Relaxed structures: I-42d MgGeAs2(110) on Fm-3m SrS(100)

3 cells of MgGeAs2(110) on 8 of SrS(100), with [1-10] along [011]; the film is strained by +2.6% and +1.4% in the plane and −1.5% along its normal. The learned potential PET-MAD placed the film on the substrate, for up to three pairs of terminations. DFT then relaxed up to 6 Å on each side of the interface, with the rest of the substrate held and the rest of the film rigid, and the same atoms of each slab alone.

The interface (66 As, 33 Ge, 33 Mg, 48 S and 48 Sr atoms), relaxed in r2SCAN+rVV10:
228
Lattice="-8.5205 0 0 -4.2603 -17.041 0 0 0 53.76" pbc="T T F"
S -12.777 -17.038 7.357
S -8.517 -17.038 7.357
Sr -10.647 -14.908 7.403
Sr -6.387 -14.908 7.403
S -8.517 -12.777 7.357
S -4.257 -12.777 7.357
Sr -10.647 -10.648 7.403
Sr -6.387 -10.648 7.403
S -8.517 -8.517 7.357
S -4.257 -8.517 7.357
Sr -6.387 -6.388 7.403
Sr -2.126 -6.388 7.403
S -8.517 -4.257 7.357
S -4.257 -4.257 7.357
Sr -6.387 -2.128 7.403
Sr -2.126 -2.128 7.403
Sr -12.776 -17.037 10.345
Sr -8.516 -17.037 10.345
Sr -8.516 -12.777 10.345
Sr -4.255 -12.777 10.345
Sr -8.516 -8.517 10.345
Sr -4.255 -8.517 10.345
Sr -8.516 -4.256 10.345
Sr -4.255 -4.256 10.345
S -10.648 -14.907 10.36
S -6.387 -14.907 10.36
S -10.648 -10.646 10.36
S -6.387 -10.646 10.36
S -6.387 -6.386 10.36
S -2.127 -6.386 10.36
S -6.387 -2.126 10.36
S -2.127 -2.126 10.36
Sr -10.651 -14.911 13.367
Sr -6.39 -14.911 13.367
S -8.52 -12.781 13.367
S -4.26 -12.781 13.367
Sr -10.651 -10.651 13.367
Sr -6.39 -10.651 13.367
S -8.521 -8.521 13.367
S -4.26 -8.521 13.367
Sr -6.39 -6.39 13.367
Sr -2.13 -6.39 13.367
S -8.52 -4.26 13.367
S -4.26 -4.26 13.367
Sr -6.39 -2.13 13.367
Sr -2.13 -2.13 13.367
S -4.26 0 13.367
S 0 0 13.367
S -10.651 -14.911 16.379
S -6.39 -14.911 16.379
Sr -8.52 -12.781 16.379
Sr -4.26 -12.781 16.379
S -10.651 -10.651 16.379
S -6.39 -10.651 16.379
Sr -8.521 -8.521 16.379
Sr -4.26 -8.521 16.379
S -6.39 -6.39 16.379
S -2.13 -6.39 16.379
Sr -8.52 -4.26 16.379
Sr -4.26 -4.26 16.379
S -6.39 -2.13 16.379
S -2.13 -2.13 16.379
Sr -4.26 0 16.379
Sr 0 0 16.379
Sr -6.388 -10.65 19.318
S -8.514 -8.526 19.328
S -4.254 -8.54 19.337
Sr -2.131 -6.423 19.338
S -8.507 -4.243 19.338
Sr -10.647 -14.893 19.384
S -4.235 -12.815 19.446
Sr -10.64 -10.637 19.395
Sr -6.376 -6.412 19.361
S -4.259 -4.243 19.365
Sr -6.38 -2.163 19.419
Sr -2.124 -2.144 19.397
S -12.745 -17.026 19.493
S -8.541 -17.02 19.452
Sr -6.38 -14.89 19.463
S -8.534 -12.827 19.451
S -6.416 -10.587 22.145
S -2.126 -6.514 22.237
Sr -8.476 -8.485 22.301
Sr -4.288 -8.516 22.344
S -6.372 -6.417 22.298
Sr -8.579 -4.399 22.286
S -10.613 -10.576 22.364
Sr -4.181 -4.427 22.35
S -2.126 -2.183 22.374
Sr -4.212 -0.108 22.44
Sr -8.473 -12.589 22.504
Sr -4.297 -12.575 22.488
Sr -8.546 -0.128 22.504
S -6.355 -14.805 22.621
S -6.366 -2.259 22.682
S -10.675 -14.752 22.885
As -4.311 -10.582 25.079
Mg -6.393 -3.019 25.149
Ge -10.485 -15.195 25.243
Mg -6.464 -15.069 25.169
As -8.234 -10.671 25.305
As -8.464 -4.735 25.27
As -8.578 -16.555 25.356
As -4.113 -16.33 25.473
As -4.076 -4.63 25.48
Mg -10.579 -9.491 25.657
Ge -6.184 -9.503 25.867
Ge -1.883 -3.637 25.875
As -10.55 -13.34 26.975
Mg -4.258 -11.955 27.332
As -6.272 -7.572 27.253
As -6.479 -13.392 27.356
Ge -8.514 -11.993 27.354
Mg -8.508 -6.174 27.38
Ge -4.219 -6.183 27.352
As -1.983 -1.806 27.368
As -2.191 -7.603 27.454
As -6.447 -1.92 27.541
Ge -8.43 -0.517 27.537
Mg -4.262 -0.535 27.624
Mg -10.627 -14.625 29.334
As -8.618 -10.5 29.325
As -4.304 -16.063 29.445
Ge -6.339 -14.712 29.433
Ge -10.622 -9.057 29.448
As -4.346 -4.807 29.377
As -4.115 -10.489 29.52
Mg -6.375 -9.089 29.465
Ge -6.359 -3.397 29.463
Mg -2.115 -3.409 29.477
As -8.393 -16.032 29.642
As -8.379 -4.787 29.572
As -6.254 -13.296 31.433
As -1.993 -7.615 31.433
As -6.254 -1.935 31.433
Mg -8.492 -11.911 31.527
Ge -4.232 -11.895 31.53
Ge -8.493 -6.214 31.53
Mg -4.231 -6.23 31.527
Mg -8.492 -0.55 31.527
Ge -4.232 -0.534 31.53
As -10.731 -13.293 31.626
As -6.471 -7.612 31.626
As -2.211 -1.932 31.626
As -8.604 -16.134 33.503
As -4.344 -10.453 33.503
As -8.604 -4.773 33.503
Ge -10.627 -14.738 33.597
Mg -6.365 -14.746 33.6
Mg -10.625 -9.066 33.6
Ge -6.366 -9.057 33.597
Mg -6.365 -3.385 33.6
Ge -2.106 -3.377 33.597
As -4.13 -16.136 33.693
As -8.39 -10.456 33.693
As -4.13 -4.775 33.693
As -10.514 -13.296 35.571
As -6.254 -7.615 35.571
As -1.993 -1.935 35.571
Ge -8.493 -11.895 35.668
Mg -4.231 -11.911 35.666
Mg -8.492 -6.23 35.666
Ge -4.232 -6.214 35.668
Mg -4.231 -0.55 35.666
Ge -8.493 -0.534 35.668
As -6.471 -13.293 35.764
As -2.211 -7.612 35.764
As -6.471 -1.932 35.764
As -4.344 -16.134 37.641
As -8.604 -10.453 37.641
As -4.344 -4.773 37.641
Mg -10.625 -14.746 37.738
Ge -6.367 -14.738 37.735
Ge -10.627 -9.057 37.735
Mg -6.365 -9.066 37.738
Ge -6.366 -3.377 37.735
Mg -2.105 -3.385 37.738
As -8.39 -16.136 37.831
As -4.13 -10.456 37.831
As -8.39 -4.775 37.831
As -6.254 -13.296 39.709
As -1.993 -7.615 39.709
As -6.254 -1.935 39.709
Mg -8.492 -11.911 39.804
Ge -4.232 -11.895 39.807
Ge -8.493 -6.214 39.807
Mg -4.231 -6.23 39.804
Mg -8.492 -0.55 39.804
Ge -4.232 -0.534 39.807
As -10.731 -13.293 39.903
As -6.471 -7.612 39.903
As -2.211 -1.932 39.903
As -8.607 -16.152 41.813
As -4.347 -10.472 41.813
As -8.607 -4.791 41.813
Ge -10.636 -14.748 41.861
Mg -6.354 -14.742 41.874
Mg -10.614 -9.062 41.874
Ge -6.376 -9.068 41.861
Mg -6.354 -3.382 41.874
Ge -2.115 -3.387 41.861
As -4.13 -16.158 41.972
As -8.39 -10.478 41.972
As -4.13 -4.797 41.972
As -10.529 -13.293 43.82
As -6.269 -7.612 43.82
As -2.008 -1.932 43.82
Ge -8.484 -11.925 43.965
Ge -4.223 -6.245 43.965
Ge -8.484 -0.565 43.965
As -6.431 -13.288 44.091
Mg -4.206 -11.869 44.071
As -2.171 -7.608 44.091
Mg -8.466 -6.188 44.071
As -6.431 -1.928 44.091
Mg -4.206 -0.508 44.071
Ge -6.536 -15.211 45.537
Ge -10.796 -9.53 45.537
Ge -6.536 -3.85 45.537
Mg -10.582 -15.129 45.638
Mg -6.322 -9.449 45.638
Mg -2.062 -3.768 45.638
As -4.441 -16.354 46.052
As -8.701 -10.673 46.052
As -4.441 -4.993 46.052
As -8.377 -16.294 46.405
As -4.117 -10.613 46.405
As -8.377 -4.933 46.405

The strained slab of I-42d MgGeAs2(110) alone (66 As, 33 Ge and 33 Mg atoms), relaxed in r2SCAN+rVV10:
132
Lattice="-8.5205 0 0 -4.2603 -17.041 0 0 0 34.56" pbc="T T F"
As -8.624 -16.326 6.544
As -4.366 -10.643 6.546
As -8.623 -4.965 6.545
As -12.534 -16.349 6.901
As -8.277 -10.674 6.9
As -4.011 -4.989 6.905
Mg -6.401 -15.139 7.301
Mg -10.661 -9.46 7.301
Mg -6.399 -3.78 7.304
Ge -10.432 -15.191 7.408
Ge -6.178 -9.513 7.409
Ge -1.91 -3.829 7.407
As -10.546 -13.269 8.84
As -6.282 -7.59 8.839
As -2.022 -1.908 8.839
Mg -4.283 -11.861 8.893
Mg -8.541 -6.182 8.892
Mg -4.282 -0.5 8.891
Ge -8.485 -11.914 8.983
Ge -4.225 -6.232 8.986
Ge -8.483 -0.551 8.983
As -6.463 -13.306 9.125
As -2.202 -7.626 9.123
As -6.461 -1.946 9.127
As -4.33 -16.159 10.98
As -8.591 -10.479 10.98
As -4.329 -4.798 10.981
As -8.367 -16.156 11.142
Ge -6.344 -14.752 11.089
Mg -10.627 -14.743 11.062
As -4.107 -10.474 11.144
Ge -10.605 -9.071 11.088
Mg -6.367 -9.063 11.062
As -8.367 -4.794 11.143
Ge -6.343 -3.393 11.089
Mg -2.106 -3.381 11.062
As -6.247 -13.303 13.046
As -1.986 -7.622 13.046
As -6.247 -1.942 13.046
Mg -8.485 -11.918 13.14
Ge -4.226 -11.901 13.143
Ge -8.486 -6.221 13.143
Mg -4.225 -6.237 13.14
Mg -8.485 -0.557 13.14
Ge -4.226 -0.54 13.143
As -10.725 -13.299 13.239
As -6.464 -7.619 13.239
As -2.204 -1.939 13.239
As -8.597 -16.14 15.116
As -4.337 -10.46 15.116
As -8.597 -4.78 15.116
Mg -6.358 -14.753 15.213
Ge -10.62 -14.744 15.21
Mg -10.619 -9.072 15.213
Ge -6.36 -9.064 15.21
Mg -6.358 -3.392 15.213
Ge -2.099 -3.384 15.21
As -4.123 -16.143 15.306
As -8.383 -10.462 15.306
As -4.123 -4.782 15.306
As -10.507 -13.303 17.184
As -6.247 -7.622 17.184
As -1.986 -1.942 17.184
Ge -8.486 -11.901 17.281
Mg -4.225 -11.918 17.278
Mg -8.485 -6.237 17.278
Ge -4.226 -6.221 17.281
Mg -4.225 -0.557 17.278
Ge -8.486 -0.54 17.281
As -6.464 -13.299 17.377
As -2.204 -7.619 17.377
As -6.464 -1.939 17.377
As -4.337 -16.14 19.254
Ge -6.36 -14.744 19.348
As -8.597 -10.46 19.254
Ge -10.62 -9.064 19.348
As -4.337 -4.78 19.254
Ge -6.36 -3.384 19.348
As -8.383 -16.143 19.444
Mg -10.619 -14.753 19.352
As -4.123 -10.462 19.444
Mg -6.358 -9.072 19.352
As -8.383 -4.782 19.444
Mg -2.098 -3.392 19.352
As -6.247 -13.303 21.322
As -1.986 -7.622 21.322
As -6.247 -1.942 21.322
Mg -8.485 -11.918 21.417
Ge -4.226 -11.901 21.42
Ge -8.486 -6.221 21.42
Mg -4.225 -6.237 21.417
Mg -8.485 -0.557 21.417
Ge -4.226 -0.54 21.42
As -10.725 -13.299 21.516
As -6.464 -7.619 21.516
As -2.204 -1.939 21.516
As -8.601 -16.159 23.427
As -4.34 -10.478 23.427
As -8.601 -4.798 23.427
Ge -10.629 -14.755 23.474
Mg -6.347 -14.749 23.487
Mg -10.607 -9.069 23.487
Ge -6.369 -9.074 23.474
Mg -6.347 -3.388 23.487
Ge -2.109 -3.394 23.474
As -4.123 -16.165 23.585
As -8.384 -10.484 23.585
As -4.123 -4.804 23.585
As -10.522 -13.3 25.433
As -6.262 -7.619 25.433
As -2.002 -1.939 25.433
Ge -8.477 -11.932 25.578
Ge -4.217 -6.252 25.578
Ge -8.477 -0.572 25.578
As -6.424 -13.295 25.704
Mg -4.199 -11.876 25.684
As -2.164 -7.615 25.704
Mg -8.459 -6.195 25.684
As -6.424 -1.934 25.704
Mg -4.199 -0.515 25.684
Ge -6.529 -15.217 27.15
Ge -10.789 -9.537 27.15
Ge -6.529 -3.857 27.15
Mg -10.575 -15.136 27.251
Mg -6.315 -9.455 27.251
Mg -2.055 -3.775 27.251
As -4.434 -16.36 27.665
As -8.695 -10.68 27.665
As -4.434 -5 27.665
As -8.37 -16.3 28.018
As -4.11 -10.62 28.018
As -8.37 -4.94 28.018
